Relaxed structures: Fm-3m CoSi2(110) on Ia-3 Ho2O3(110)

4 cells of CoSi2(110) on 1 of Ho2O3(110), with [1-11] along [1-1-1]; the film is strained by −1.1% and −1.1% in the plane and +0.9% along its normal. The learned potential PET-MAD placed the film on the substrate, for up to three pairs of terminations. DFT then relaxed up to 6 Å on each side of the interface, with the rest of the substrate held and the rest of the film rigid, and the same atoms of each slab alone.

The interface (28 Co, 40 Ho, 60 O and 56 Si atoms), relaxed in r2SCAN+rVV10:
184
Lattice="9.0931 0 0 -3.031 8.573 0 0 0 44.8" pbc="T T F"
O 0.842 4.227 7.12
O 3.809 2.333 7.179
Ho 4.295 0.214 7.299
O 6.609 5.887 7.332
O 2.426 6.913 7.367
Ho 1.524 2.198 7.482
Ho 4.576 6.478 7.52
O 2.256 0.013 7.734
O -0.674 1.921 7.689
Ho -1.246 4.128 7.67
Ho 1.705 5.299 8.841
O 5.203 0.79 9.143
O 4.006 5.184 9.118
O 5.21 7.761 9.09
Ho 4.366 2.966 9.234
Ho -1.695 7.21 9.165
O 2.053 3.067 9.411
O 6.547 3.356 9.386
O -0.467 5.348 9.381
Ho 7.418 1.241 9.494
O -0.733 8.477 10.805
O 2.029 6.371 10.878
Ho 4.343 6.563 10.921
O -0.46 2.288 11.072
Ho -1.501 4.295 11.144
O 6.536 6.288 11.21
Ho 1.511 8.571 11.155
Ho 1.721 2.015 11.372
O 4.027 2.207 11.367
O 6.798 0.069 11.469
Ho -1.319 7.362 12.782
O 6.531 3.208 12.857
O -0.469 5.212 12.946
O 4.023 5.537 12.867
Ho 7.774 1.349 13.023
Ho 1.712 5.636 13.023
O 2.039 3.439 13.1
O 0.848 0.797 13.188
O 0.848 7.782 13.178
Ho 4.35 3.354 13.263
Ho 7.381 4.426 14.638
O -2.309 6.666 14.646
O 3.879 8.567 14.558
O 3.753 1.824 14.791
Ho 1.515 2.143 14.879
Ho 4.546 6.43 14.879
O -0.722 2.463 14.967
O 2.309 6.194 15.111
Ho 1.712 8.434 15.12
O 5.214 4.292 15.199
Ho 7.774 0.933 16.494
O 2.183 3.49 16.57
O -0.848 5.078 16.58
O 0.992 0.848 16.658
Ho 4.35 2.937 16.735
Ho -1.712 7.223 16.735
O 0.468 7.648 16.812
O 5.593 1.078 16.9
O 5.07 7.323 16.89
Ho 1.319 5.497 16.976
O 5.34 4.203 18.27
O 8.101 2.098 18.359
Ho 1.319 2.282 18.35
O 2.563 6.57 18.503
Ho 4.546 0 18.591
Ho -1.516 4.287 18.591
O 3.5 2.003 18.679
Ho 4.743 6.291 18.832
O -2.039 6.475 18.823
O 0.722 4.37 18.912
Ho 4.747 3.091 20.194
O 5.59 0.956 20.319
O 0.983 1.305 20.347
O 0.458 7.476 20.253
Ho 1.721 5.633 20.439
Ho 7.766 1.372 20.484
O 5.079 7.726 20.48
O 6.919 3.536 20.64
O 3.883 5.09 20.588
Ho -1.722 7.665 20.691
Ho 4.364 0.151 21.997
O 3.679 2.446 22.047
O 0.88 4.372 22.106
O 6.853 6.125 22.233
Ho 4.599 6.438 22.284
O 2.369 6.774 22.338
Ho 1.481 2.171 22.365
O -0.722 2.053 22.535
O 2.219 0.06 22.611
Ho -1.293 4.188 22.613
O 5.391 8.024 23.431
O 5.461 0.994 23.576
Ho 1.781 5.43 23.922
Ho 4.369 2.789 24.094
Ho -1.77 7.402 24.116
O 4.058 5.144 24.202
Ho 7.431 1.099 24.297
O 6.506 3.354 24.321
O -0.395 5.547 24.343
O 2.128 3.262 24.4
Si 4.154 5.528 25.922
Si 6.777 3.545 26.039
Si -0.669 5.234 26.043
Si 2.082 3.056 26.141
Si 0.804 7.52 26.232
Si 0.693 1.007 26.268
Co 2.943 0.973 26.274
Co 3.017 7.472 26.317
Si 5.141 0.955 26.441
Co -0.153 3.062 26.352
Si 5.277 7.628 26.42
Co 6.3 5.676 26.49
Co 3.021 4.422 27.756
Si 3.726 2.254 28.037
Co 6.058 2.295 27.951
Si 0.717 4.333 28.026
Co -0.2 6.435 27.97
Si 5.277 4.423 28.079
Si 2.12 6.503 28.132
Si 2.184 0.093 28.182
Si 6.757 0.077 28.161
Co 9.012 0.152 28.297
Si 8.287 2.237 28.259
Si 6.703 6.636 28.369
Si 2.258 3.373 29.915
Si 3.673 5.431 29.92
Co 3.015 1.216 29.976
Si 5.275 1.229 29.964
Si 6.743 3.323 29.983
Co -0.022 3.373 30.01
Si -0.836 5.471 30.016
Si 0.623 7.574 29.958
Co 2.886 7.593 29.991
Si 0.728 1.222 30.083
Co 5.937 5.449 30.056
Si 5.174 7.615 30.093
Si 2.206 0.134 31.906
Si 6.736 0.108 31.906
Co 9.018 0.122 31.906
Si 3.705 2.251 31.906
Co 5.987 2.265 31.906
Si 8.268 2.277 31.906
Si 0.674 4.395 31.906
Co 2.956 4.408 31.906
Si 5.237 4.42 31.906
Si 6.736 6.538 31.906
Co -0.075 6.552 31.906
Si 2.206 6.564 31.906
Si 0.677 1.186 33.77
Co 2.955 1.194 33.814
Si 5.235 1.202 33.77
Co -0.076 3.337 33.814
Si 2.204 3.345 33.77
Si 6.74 3.329 33.77
Si -0.827 5.489 33.77
Si 3.709 5.473 33.77
Co 5.986 5.481 33.814
Si 0.677 7.616 33.77
Co 2.955 7.624 33.814
Si 5.235 7.632 33.77
Co 9.014 0.123 35.64
Co 5.983 2.267 35.64
Co 2.952 4.41 35.64
Co -0.079 6.553 35.64
Si 2.208 0.143 35.705
Si 6.729 0.106 35.706
Si 3.698 2.249 35.706
Si 8.27 2.286 35.705
Si 0.667 4.393 35.706
Si 5.239 4.429 35.705
Si 6.729 6.536 35.706
Si 2.208 6.572 35.705
Si 0.675 1.192 37.508
Si 5.225 1.201 37.507
Si 2.194 3.344 37.507
Si 6.737 3.336 37.508
Si -0.837 5.487 37.507
Si 3.706 5.479 37.508
Si 0.675 7.622 37.508
Si 5.225 7.631 37.507
Co 2.949 1.197 37.573
Co -0.082 3.34 37.573
Co 5.98 5.484 37.573
Co 2.949 7.627 37.573

The strained slab of Fm-3m CoSi2(110) alone (28 Co and 56 Si atoms), relaxed in r2SCAN+rVV10:
84
Lattice="9.0931 0 0 -3.031 8.573 0 0 0 25.6" pbc="T T F"
Co 2.885 1.18 7.074
Co -0.146 3.324 7.074
Co 5.916 5.467 7.074
Co 2.885 7.61 7.074
Si 0.601 1.164 7.167
Si 5.17 1.196 7.167
Si 2.139 3.34 7.167
Si 6.663 3.308 7.167
Si -0.892 5.483 7.167
Si 3.632 5.451 7.167
Si 0.601 7.594 7.167
Si 5.17 7.626 7.167
Si 2.144 0.131 8.973
Si 6.659 0.086 8.973
Co 8.948 0.109 9.036
Si 3.628 2.23 8.973
Co 5.917 2.252 9.036
Si 8.206 2.274 8.973
Si 0.597 4.373 8.973
Co 2.886 4.395 9.036
Si 5.175 4.417 8.973
Co -0.145 6.538 9.036
Si 6.659 6.516 8.973
Si 2.144 6.561 8.973
Si 0.604 1.167 10.905
Co 2.886 1.18 10.886
Si 5.169 1.193 10.905
Co -0.145 3.323 10.886
Si 2.138 3.337 10.905
Si 6.666 3.31 10.905
Si -0.893 5.48 10.905
Si 3.635 5.454 10.905
Co 5.917 5.466 10.886
Si 0.604 7.597 10.905
Co 2.886 7.61 10.886
Si 5.169 7.623 10.905
Si 2.137 0.121 12.8
Si 6.667 0.095 12.8
Co 8.949 0.109 12.8
Si 3.636 2.238 12.8
Co 5.918 2.252 12.8
Si 8.199 2.264 12.8
Si 0.605 4.381 12.8
Co 2.887 4.395 12.8
Si 5.168 4.407 12.8
Co -0.144 6.538 12.8
Si 6.667 6.525 12.8
Si 2.137 6.551 12.8
Si 0.608 1.173 14.664
Co 2.886 1.181 14.708
Si 5.165 1.189 14.664
Co -0.145 3.324 14.708
Si 2.134 3.332 14.664
Si 6.67 3.316 14.664
Si -0.897 5.476 14.664
Si 3.639 5.459 14.664
Co 5.917 5.467 14.708
Si 0.608 7.603 14.664
Co 2.886 7.611 14.708
Si 5.165 7.619 14.664
Co 8.945 0.11 16.534
Co 5.914 2.254 16.534
Co 2.883 4.397 16.534
Co -0.148 6.54 16.534
Si 2.139 0.13 16.599
Si 6.66 0.093 16.6
Si 3.629 2.236 16.6
Si 8.201 2.273 16.599
Si 0.598 4.38 16.6
Si 5.17 4.416 16.599
Si 6.66 6.523 16.6
Si 2.139 6.559 16.599
Si 0.606 1.179 18.402
Si 5.156 1.188 18.401
Si 2.124 3.331 18.401
Si 6.668 3.323 18.402
Si -0.906 5.474 18.401
Si 3.637 5.466 18.402
Si 0.606 7.609 18.402
Si 5.156 7.617 18.401
Co 2.88 1.184 18.467
Co -0.151 3.327 18.467
Co 5.911 5.471 18.467
Co 2.88 7.614 18.467

The interface (28 Co, 40 Ho, 60 O and 56 Si atoms), relaxed in r2SCAN+rVV10:
184
Lattice="9.0931 0 0 -3.031 8.573 0 0 0 44.8" pbc="T T F"
O 5.105 0.793 7.116
Ho 1.711 5.082 7.146
O 5.371 7.931 7.114
O 3.893 5.097 7.182
Ho 4.335 2.896 7.35
O -0.445 5.47 7.315
O 2.014 3.032 7.442
Ho -1.734 7.216 7.375
Ho 7.255 1.172 7.539
O 6.44 3.249 7.51
Ho 4.357 6.539 8.745
O -0.756 8.485 8.763
O 2.009 6.332 8.88
O -0.491 2.248 9.043
Ho -1.49 4.251 9.009
Ho 1.489 8.553 9.076
O 6.551 6.285 9.155
O 6.746 0.083 9.406
Ho 1.673 2.008 9.366
O 3.996 2.173 9.39
O 6.543 3.222 10.829
O 4.045 5.572 10.806
Ho -1.327 7.343 10.778
O -0.474 5.216 10.91
Ho 7.751 1.348 10.991
Ho 1.716 5.638 11.009
O 2.035 3.442 11.084
O 0.839 0.787 11.169
Ho 4.363 3.365 11.232
O 0.832 7.784 11.15
Ho 7.381 4.426 12.635
O -2.309 6.666 12.644
O 3.879 8.567 12.555
O 3.753 1.824 12.788
Ho 1.515 2.143 12.876
Ho 4.546 6.43 12.876
O -0.722 2.463 12.964
O 2.309 6.194 13.109
Ho 1.712 8.434 13.117
O 5.214 4.292 13.197
Ho 7.774 0.933 14.492
O 2.183 3.49 14.567
O -0.848 5.078 14.577
O 0.992 0.848 14.655
Ho 4.35 2.937 14.732
Ho -1.712 7.223 14.732
O 0.468 7.648 14.809
O 5.593 1.078 14.897
O 5.07 7.323 14.888
Ho 1.319 5.497 14.973
Ho 1.319 2.282 16.348
O 5.34 4.203 16.268
O 8.101 2.098 16.356
O 2.563 6.57 16.5
Ho 4.546 0 16.588
Ho -1.516 4.287 16.588
O 3.5 2.003 16.677
Ho 4.743 6.291 16.829
O -2.039 6.475 16.821
O 0.722 4.37 16.909
Ho 4.743 3.076 18.204
O 0.992 1.25 18.289
O 0.468 7.495 18.279
O 5.593 0.925 18.367
Ho 7.774 1.349 18.445
Ho 1.712 5.636 18.445
O 5.07 7.725 18.522
O 6.91 3.495 18.6
O 3.879 5.083 18.61
Ho -1.712 7.64 18.685
O 0.837 4.262 19.979
Ho 4.35 0.141 20.064
O 3.779 2.382 20.1
O 6.786 6.12 20.233
Ho 1.521 2.126 20.324
Ho 4.557 6.431 20.294
O 2.33 6.757 20.347
O 8.341 1.879 20.525
Ho -1.318 4.146 20.544
O -0.858 8.56 20.565
Ho 1.746 5.229 21.882
O 5.203 0.834 22.055
O 4.089 5.131 22.061
O 5.196 7.734 22.104
Ho 4.382 2.949 22.196
Ho -1.697 7.26 22.176
O 2.162 3.082 22.296
O 6.553 3.408 22.294
O -0.453 5.409 22.32
Ho 7.395 1.207 22.405
O 2.366 0.18 23.325
O 2.193 6.612 23.431
O -0.306 2.411 23.463
Ho 4.312 6.515 23.768
Ho 1.397 8.484 23.923
Ho -1.337 4.25 23.956
Ho 1.666 2.032 24.132
O 6.633 6.332 24.256
O 6.732 0.113 24.491
O 4.028 2.146 24.455
Si -2.092 6.769 25.902
Si 7.135 0.419 26.122
Si 4.161 2.503 26.127
Si 0.97 4.458 26.192
Co 3.247 4.598 26.195
Si 5.439 4.573 26.222
Co 0.295 0.336 26.333
Si -0.449 2.433 26.343
Co 6.437 2.607 26.3
Co 0.186 6.591 26.271
Si 2.458 0.065 26.43
Si 2.392 6.587 26.418
Co 3.325 1.378 27.991
Si 5.602 1.394 28.031
Co 6.365 5.656 27.963
Co 3.303 7.818 27.996
Si 2.55 3.526 28.069
Si 4.077 5.646 28.081
Si 1.017 7.779 28.12
Si 5.578 7.789 28.088
Si 1.041 1.373 28.182
Co 0.291 3.492 28.217
Si 7.13 3.521 28.184
Si -0.456 5.618 28.159
Si 4.049 2.424 29.948
Si -2.001 6.697 29.944
Co 0.282 0.264 30
Si 2.575 0.324 29.982
Si 7.082 0.277 29.953
Si -0.485 2.423 30.043
Co 6.316 2.432 29.983
Si 1.059 4.588 30.025
Co 3.339 4.598 29.968
Si 5.611 4.615 29.96
Co 0.291 6.744 30
Si 2.584 6.759 29.977
Si 1.035 1.358 31.887
Co 3.318 1.372 31.887
Si 5.599 1.384 31.887
Co 0.287 3.515 31.887
Si 2.568 3.527 31.887
Si 7.097 3.501 31.887
Si 4.066 5.644 31.887
Si -0.463 5.67 31.887
Co 6.349 5.658 31.887
Si 1.035 7.788 31.887
Co 3.318 7.801 31.887
Si 5.599 7.813 31.887
Co 0.286 0.301 33.795
Si 2.565 0.309 33.75
Si 7.101 0.293 33.75
Si 4.07 2.436 33.75
Co 6.348 2.444 33.795
Si -0.466 2.452 33.75
Si 1.039 4.579 33.75
Co 3.317 4.587 33.795
Si 5.596 4.595 33.75
Si -1.992 6.722 33.75
Co 0.286 6.73 33.795
Si 2.565 6.739 33.75
Co 3.313 1.373 35.62
Co 0.282 3.517 35.62
Co 6.344 5.66 35.62
Co 3.313 7.803 35.62
Si 1.029 1.356 35.686
Si 5.601 1.392 35.685
Si 2.57 3.536 35.685
Si 7.091 3.499 35.686
Si 4.06 5.643 35.686
Si -0.461 5.679 35.685
Si 1.029 7.786 35.686
Si 5.601 7.822 35.685
Si 2.555 0.307 37.487
Si 7.099 0.299 37.489
Si 4.068 2.442 37.489
Si -0.476 2.451 37.487
Si 1.037 4.586 37.489
Si 5.586 4.594 37.487
Si -1.994 6.729 37.489
Si 2.555 6.737 37.487
Co 0.28 0.304 37.553
Co 6.342 2.447 37.553
Co 3.311 4.59 37.553
Co 0.28 6.733 37.553
